Relaxed structures from a DFT study of these cases:
- interstitial F in Ni3Al (Pm-3m)
- a neutral Al vacancy in Ni3Al (Pm-3m)
- F trapped at a vacancy of Al in Ni3Al (Pm-3m)
- a neutral Ni vacancy in Ni3Al (Pm-3m)
- F trapped at a vacancy of Ni in Ni3Al (Pm-3m)
- F migration by the interstitial mechanism in Ni3Al (Pm-3m)

They can include metastable forms, forms that only their symmetry keeps from distorting, and reference structures, such as a clean host or a free molecule. Many lattices were held, and may come from another functional. Learned potentials proposed many of the starting structures, and made any amorphous part.

A supercell (27 Al, 1 F and 81 Ni atoms), relaxed in r2SCAN:
109
Lattice="10.5702 0 0 0 10.5702 0 0 0 10.5702" pbc="T T T"
Al 3.52 3.52 0.004
Ni 10.364 1.949 1.568
Ni 1.949 10.369 1.581
Ni 8.783 0 1.736
Ni 8.746 3.592 1.747
Ni 3.591 8.746 1.747
Ni 0 8.784 1.736
Ni 3.55 1.759 1.767
Ni 7.039 1.769 1.755
Ni 5.29 3.532 1.755
Ni 1.757 3.551 1.767
Ni 3.531 5.29 1.755
Ni 7.032 5.3 1.756
Ni 10.565 5.289 1.761
Ni 1.769 7.039 1.756
Ni 5.299 7.032 1.755
Ni 8.798 7.037 1.752
Ni 7.036 8.798 1.752
Ni 5.288 10.566 1.761
F 0.822 0.836 2.694
Al 7.052 0.002 3.522
Ni 5.288 1.764 3.53
Ni 8.784 1.787 3.525
Al 7.035 3.535 3.526
Al 3.589 3.589 3.532
Al 10.546 3.565 3.549
Ni 1.764 5.289 3.531
Ni 5.299 5.298 3.529
Ni 8.798 5.303 3.531
Al 3.536 7.034 3.526
Al 7.034 7.035 3.528
Al 0.002 7.053 3.522
Ni 1.789 8.782 3.527
Ni 5.302 8.798 3.531
Ni 8.756 8.757 3.522
Al 3.565 10.543 3.55
Ni 1.954 1.948 3.723
Al 10.392 10.385 3.707
Ni 1.788 -0.001 5.31
Ni 8.757 0.003 5.336
Ni 0.002 1.788 5.309
Ni 3.592 1.778 5.348
Ni 7.037 1.772 5.296
Ni 5.301 3.539 5.3
Ni 8.799 3.534 5.295
Ni 1.777 3.591 5.347
Ni 3.539 5.301 5.301
Ni 7.044 5.29 5.293
Ni 10.565 5.303 5.296
Ni 1.772 7.036 5.297
Ni 5.29 7.044 5.294
Ni 8.796 7.04 5.297
Ni 0.002 8.755 5.338
Ni 3.534 8.798 5.296
Ni 7.039 8.797 5.296
Ni 5.303 10.565 5.296
Al 0.002 0.002 7.04
Al 7.043 3.533 7.05
Ni 8.8 5.29 7.048
Al 7.044 7.045 7.05
Ni 5.29 8.801 7.048
Ni 1.769 1.769 7.053
Ni 5.299 1.769 7.061
Ni 8.798 1.772 7.054
Al 3.537 3.537 7.062
Al 10.569 3.536 7.06
Ni 1.77 5.299 7.062
Ni 5.29 5.29 7.052
Al 3.533 7.043 7.051
Al 10.566 7.034 7.06
Ni 1.772 8.798 7.056
Ni 8.796 8.797 7.053
Al 3.535 10.568 7.06
Al 7.034 10.566 7.059
Ni 3.531 1.77 8.804
Ni 7.032 1.769 8.793
Ni 10.565 1.764 8.805
Ni 1.77 3.531 8.804
Ni 5.283 3.532 8.811
Ni 8.793 3.54 8.791
Ni 3.532 5.284 8.811
Ni 7.04 5.29 8.804
Ni 10.567 5.299 8.796
Ni 1.769 7.034 8.795
Ni 5.29 7.041 8.804
Ni 8.801 7.045 8.804
Ni 3.539 8.794 8.793
Ni 7.044 8.801 8.804
Ni 10.563 8.799 8.791
Ni 1.762 10.566 8.805
Ni 5.298 10.567 8.796
Ni 8.798 10.565 8.79
Ni 1.757 1.757 10.546
Ni 8.744 1.779 10.5
Al 10.563 3.589 10.504
Ni 1.776 8.749 10.505
Al 10.543 10.545 10.529
Al 3.586 10.564 10.508
Ni 5.29 1.769 10.564
Al 7.031 3.538 10.556
Ni 1.77 5.29 10.564
Ni 5.283 5.284 10.564
Ni 8.793 5.301 10.556
Al 3.537 7.033 10.557
Al 7.043 7.043 10.561
Al 10.568 7.034 10.559
Ni 5.301 8.794 10.557
Ni 8.798 8.799 10.562
Al 7.034 10.568 10.559

A supercell (26 Al, 1 F and 81 Ni atoms), relaxed in r2SCAN:
108
Lattice="10.5702 0 0 0 10.5702 0 0 0 10.5702" pbc="T T T"
Ni 5.279 1.758 0.001
Al 3.525 3.527 0
Ni 1.76 5.292 -0.001
Ni 5.285 5.283 0
Ni 8.811 5.29 0
Al 3.521 7.047 0
Al 7.041 7.043 0
Al 0.001 7.057 -0.001
Ni 1.762 8.808 0.002
Al 3.513 10.568 0
F 10.249 0.308 0.31
Ni 7.05 1.749 1.751
Ni 0.051 1.788 1.79
Ni 3.525 1.761 1.764
Ni 1.764 3.534 1.757
Ni 5.288 3.52 1.764
Ni 8.82 3.518 1.751
Ni 0 5.29 1.76
Ni 3.525 5.285 1.765
Ni 7.049 5.281 1.763
Ni 1.762 7.045 1.758
Ni 5.284 7.044 1.764
Ni 8.808 7.045 1.762
Ni 0.011 8.774 1.786
Ni 3.524 8.806 1.758
Ni 7.036 8.806 1.756
Ni 8.781 10.519 1.789
Ni 1.795 10.559 1.787
Ni 5.279 10.569 1.76
Ni 8.82 1.749 3.519
Ni 1.764 1.756 3.536
Ni 5.288 1.761 3.522
Al 0.004 3.523 3.524
Al 3.521 3.522 3.524
Al 7.055 3.514 3.516
Ni 1.764 5.287 3.527
Ni 5.288 5.282 3.525
Ni 8.807 5.281 3.521
Al 0 7.043 3.53
Al 3.522 7.047 3.524
Al 7.048 7.048 3.523
Ni 1.761 8.807 3.529
Ni 5.282 8.805 3.526
Ni 8.814 8.806 3.534
Al 0.009 10.561 3.541
Al 3.526 10.568 3.53
Al 7.046 10.565 3.524
Ni 0 1.758 5.291
Ni 3.525 1.763 5.287
Ni 7.049 1.761 5.283
Ni 1.764 3.524 5.289
Ni 5.288 3.524 5.283
Ni 8.807 3.52 5.282
Ni 0 5.284 5.286
Ni 3.525 5.284 5.287
Ni 7.045 5.282 5.283
Ni 1.762 7.046 5.29
Ni 5.285 7.044 5.286
Ni 8.806 7.044 5.286
Ni 0.002 8.809 5.294
Ni 3.522 8.806 5.29
Ni 7.045 8.805 5.289
Ni 1.761 10.568 5.294
Ni 5.285 10.568 5.286
Ni 8.811 10.569 5.291
Ni 1.762 1.756 7.047
Ni 5.284 1.762 7.046
Ni 8.808 1.761 7.046
Al 0 3.527 7.045
Al 3.522 3.522 7.049
Al 7.048 3.521 7.05
Ni 1.762 5.287 7.049
Ni 5.284 5.284 7.046
Ni 8.806 5.285 7.046
Al 0 7.047 7.049
Al 7.046 7.047 7.049
Ni 5.281 8.806 7.048
Ni 8.812 8.806 7.046
Al 3.521 10.568 7.049
Al 7.041 10.568 7.045
Al 3.519 7.049 7.052
Ni 1.756 8.812 7.055
Al 0.001 10.568 7.058
Ni 1.762 0 8.81
Ni 0.009 1.783 8.777
Ni 3.523 1.756 8.808
Ni 7.035 1.756 8.806
Ni 1.76 3.525 8.811
Ni 5.281 3.524 8.807
Ni 8.813 3.533 8.807
Ni 0.001 5.292 8.811
Ni 3.521 5.287 8.808
Ni 7.044 5.287 8.807
Ni 5.28 7.046 8.808
Ni 8.812 7.045 8.808
Ni 1.756 7.053 8.814
Ni 3.516 8.812 8.814
Ni 7.041 8.807 8.809
Ni 10.568 8.807 8.808
Ni 5.276 10.568 8.81
Ni 8.784 10.559 8.776
Ni 8.78 1.789 10.521
Ni 1.794 1.783 10.562
Al 0.008 3.539 10.563
Al 7.046 3.523 10.567
Ni 5.276 8.809 10.569
Ni 8.784 8.774 10.56
Al 7.028 10.561 10.562

A supercell (26 Al, 1 F and 81 Ni atoms), relaxed in r2SCAN:
108
Lattice="10.5702 0 0 0 10.5702 0 0 0 10.5702" pbc="T T T"
Al 3.501 0.027 0
Ni 5.256 1.761 0
Al 7.044 3.517 -0.001
Al 0.001 7.037 0
Al 3.526 7.055 0
Ni 1.748 8.839 0
Ni 5.271 8.819 -0.001
Ni 8.812 8.811 0
Al 7.026 10.566 0
F 1.221 2.278 0.216
Ni 10.564 8.816 1.748
Ni 8.805 10.553 1.743
Ni 10.527 1.692 1.812
Ni 3.547 1.76 1.795
Ni 7.042 1.754 1.756
Ni 5.29 3.527 1.77
Ni 8.813 3.517 1.752
Ni 1.815 3.563 1.83
Ni 0.002 5.28 1.757
Ni 3.538 5.294 1.764
Ni 7.047 5.289 1.766
Ni 1.759 7.047 1.756
Ni 8.806 7.044 1.761
Ni 5.284 7.054 1.766
Ni 3.522 8.818 1.758
Ni 7.037 8.811 1.761
Ni 1.749 10.549 1.774
Ni 5.276 10.569 1.761
Ni 1.767 1.749 3.543
Ni 5.303 1.758 3.534
Ni 8.811 1.751 3.521
Al 7.053 3.521 3.521
Al 10.563 3.523 3.527
Ni 1.764 5.286 3.527
Ni 5.292 5.289 3.529
Ni 8.806 5.285 3.52
Al 7.047 7.049 3.525
Al 10.568 7.045 3.521
Al 3.526 7.05 3.52
Ni 1.758 8.799 3.529
Ni 5.283 8.809 3.525
Ni 8.807 8.804 3.526
Al 3.527 10.562 3.536
Al 7.047 10.563 3.521
Al 10.562 10.551 3.548
Al 3.543 3.528 3.552
Ni 3.53 1.756 5.287
Ni 7.061 1.755 5.286
Ni 10.568 1.756 5.286
Ni 1.762 3.521 5.287
Ni 5.299 3.523 5.287
Ni 8.808 3.521 5.287
Ni 3.529 5.293 5.288
Ni 7.049 5.286 5.286
Ni 10.568 5.284 5.286
Ni 1.764 7.043 5.282
Ni 5.286 7.049 5.287
Ni 8.805 7.045 5.286
Ni 3.523 8.804 5.288
Ni 7.046 8.806 5.287
Ni 10.568 8.8 5.287
Ni 1.761 10.561 5.287
Ni 5.289 10.567 5.289
Ni 8.804 10.563 5.288
Ni 1.764 1.752 7.039
Ni 5.296 1.758 7.044
Al 3.539 3.525 7.023
Al 7.05 3.522 7.049
Al 10.565 3.522 7.044
Ni 1.762 5.296 7.04
Ni 5.29 5.289 7.043
Ni 8.806 5.286 7.05
Al 7.046 7.05 7.047
Al 10.566 7.048 7.048
Ni 1.757 8.803 7.046
Ni 5.281 8.811 7.049
Ni 8.808 8.806 7.046
Al 3.521 10.567 7.044
Al 10.567 10.556 7.028
Ni 8.809 1.754 7.05
Al 3.525 7.052 7.052
Al 7.046 10.564 7.053
Ni 1.795 3.548 8.748
Ni 1.74 0 8.817
Ni 5.272 0.002 8.811
Ni 10.554 1.714 8.777
Ni 3.52 1.77 8.798
Ni 7.04 1.752 8.813
Ni 5.289 3.525 8.799
Ni 8.808 3.516 8.812
Ni 0.002 5.286 8.805
Ni 3.533 5.291 8.803
Ni 7.046 5.288 8.804
Ni 1.759 7.049 8.812
Ni 8.806 7.045 8.808
Ni 5.283 7.055 8.804
Ni 3.518 8.82 8.814
Ni 7.037 8.813 8.809
Ni 10.566 8.817 8.822
Ni 8.814 10.56 8.827
Al 10.512 3.595 10.549
Ni 8.817 1.729 10.568
Al 3.567 3.547 10.562
Ni 1.781 5.284 10.569
Ni 5.297 5.295 10.569
Ni 8.786 5.303 10.568
Al 7.039 7.061 10.569
Ni 10.556 10.527 10.564

A supercell (27 Al, 1 F and 80 Ni atoms), relaxed in r2SCAN:
108
Lattice="10.5702 0 0 0 10.5702 0 0 0 10.5702" pbc="T T T"
Ni 5.256 1.76 0
Al 0.005 7.048 -0.001
Al 3.525 7.056 -0.001
Ni 1.762 8.836 0
F 1.243 2.276 0.258
Ni 10.522 1.704 1.838
Ni 3.55 1.758 1.801
Ni 7.041 1.758 1.756
Ni 5.288 3.528 1.767
Ni 8.812 3.52 1.754
Ni 1.819 3.566 1.837
Ni 0.003 5.279 1.754
Ni 3.541 5.294 1.762
Ni 7.044 5.288 1.762
Ni 1.765 7.048 1.756
Ni 8.803 7.045 1.762
Ni 5.285 7.052 1.762
Ni 3.525 8.816 1.761
Ni 7.039 8.808 1.762
Ni 10.565 8.803 1.767
Ni 1.764 10.543 1.801
Ni 5.276 10.568 1.761
Ni 8.797 10.553 1.763
Ni 5.303 1.759 3.534
Ni 8.805 1.756 3.528
Al 7.051 3.524 3.519
Al 10.562 3.53 3.534
Ni 1.767 5.286 3.527
Ni 5.292 5.289 3.528
Ni 8.805 5.286 3.521
Al 3.529 7.048 3.519
Al 7.045 7.047 3.524
Al 10.568 7.04 3.519
Ni 1.763 8.788 3.534
Ni 5.285 8.808 3.527
Ni 8.803 8.799 3.528
Al 3.532 10.56 3.543
Al 7.044 10.563 3.52
Ni 1.77 1.752 3.553
Al 3.546 3.529 3.553
Al 10.562 10.547 3.553
Ni 3.535 1.757 5.287
Ni 7.054 1.757 5.282
Ni 10.567 1.76 5.286
Ni 1.763 3.527 5.286
Ni 5.298 3.525 5.287
Ni 8.805 3.526 5.286
Ni 3.532 5.293 5.288
Ni 7.048 5.286 5.285
Ni 10.567 5.287 5.285
Ni 1.766 7.036 5.282
Ni 5.287 7.047 5.287
Ni 8.805 7.042 5.285
Ni 3.527 8.802 5.288
Ni 7.043 8.804 5.287
Ni 10.568 8.793 5.287
Ni 1.766 10.559 5.287
Ni 5.29 10.566 5.289
Ni 8.799 10.562 5.288
Ni 1.766 1.756 7.031
Ni 5.296 1.759 7.042
Ni 8.796 1.759 7.039
Al 3.539 3.525 7.024
Al 7.048 3.525 7.048
Al 10.564 3.528 7.036
Ni 1.764 5.296 7.039
Ni 5.29 5.289 7.044
Ni 8.805 5.286 7.048
Al 7.045 7.048 7.047
Al 10.566 7.043 7.048
Ni 1.763 8.795 7.042
Ni 5.282 8.81 7.047
Ni 8.803 8.802 7.044
Al 3.524 10.568 7.04
Al 10.567 10.553 7.023
Al 3.528 7.05 7.052
Al 7.042 10.564 7.052
Ni 10.55 1.731 8.747
Ni 1.792 3.545 8.747
Ni 1.751 0.003 8.796
Ni 5.272 0.002 8.809
Ni 3.517 1.771 8.797
Ni 7.038 1.757 8.81
Ni 5.289 3.526 8.8
Ni 8.806 3.519 8.806
Ni 0.003 5.285 8.806
Ni 3.533 5.289 8.803
Ni 7.044 5.288 8.806
Ni 8.804 7.046 8.806
Ni 1.765 7.051 8.81
Ni 5.283 7.052 8.806
Ni 3.52 8.819 8.809
Ni 7.039 8.81 8.807
Ni 10.567 8.802 8.8
Ni 8.803 10.561 8.803
Al 10.515 3.577 10.544
Al 3.496 0.025 10.569
Ni 8.811 1.743 10.568
Al 3.566 3.545 10.561
Al 7.043 3.517 10.569
Ni 1.779 5.281 10.568
Ni 5.294 5.293 10.568
Ni 8.791 5.3 10.567
Al 7.037 7.055 10.568
Ni 5.273 8.82 10.568
Ni 8.799 8.798 10.568
Al 10.547 10.526 10.56
Al 7.036 10.568 10.569
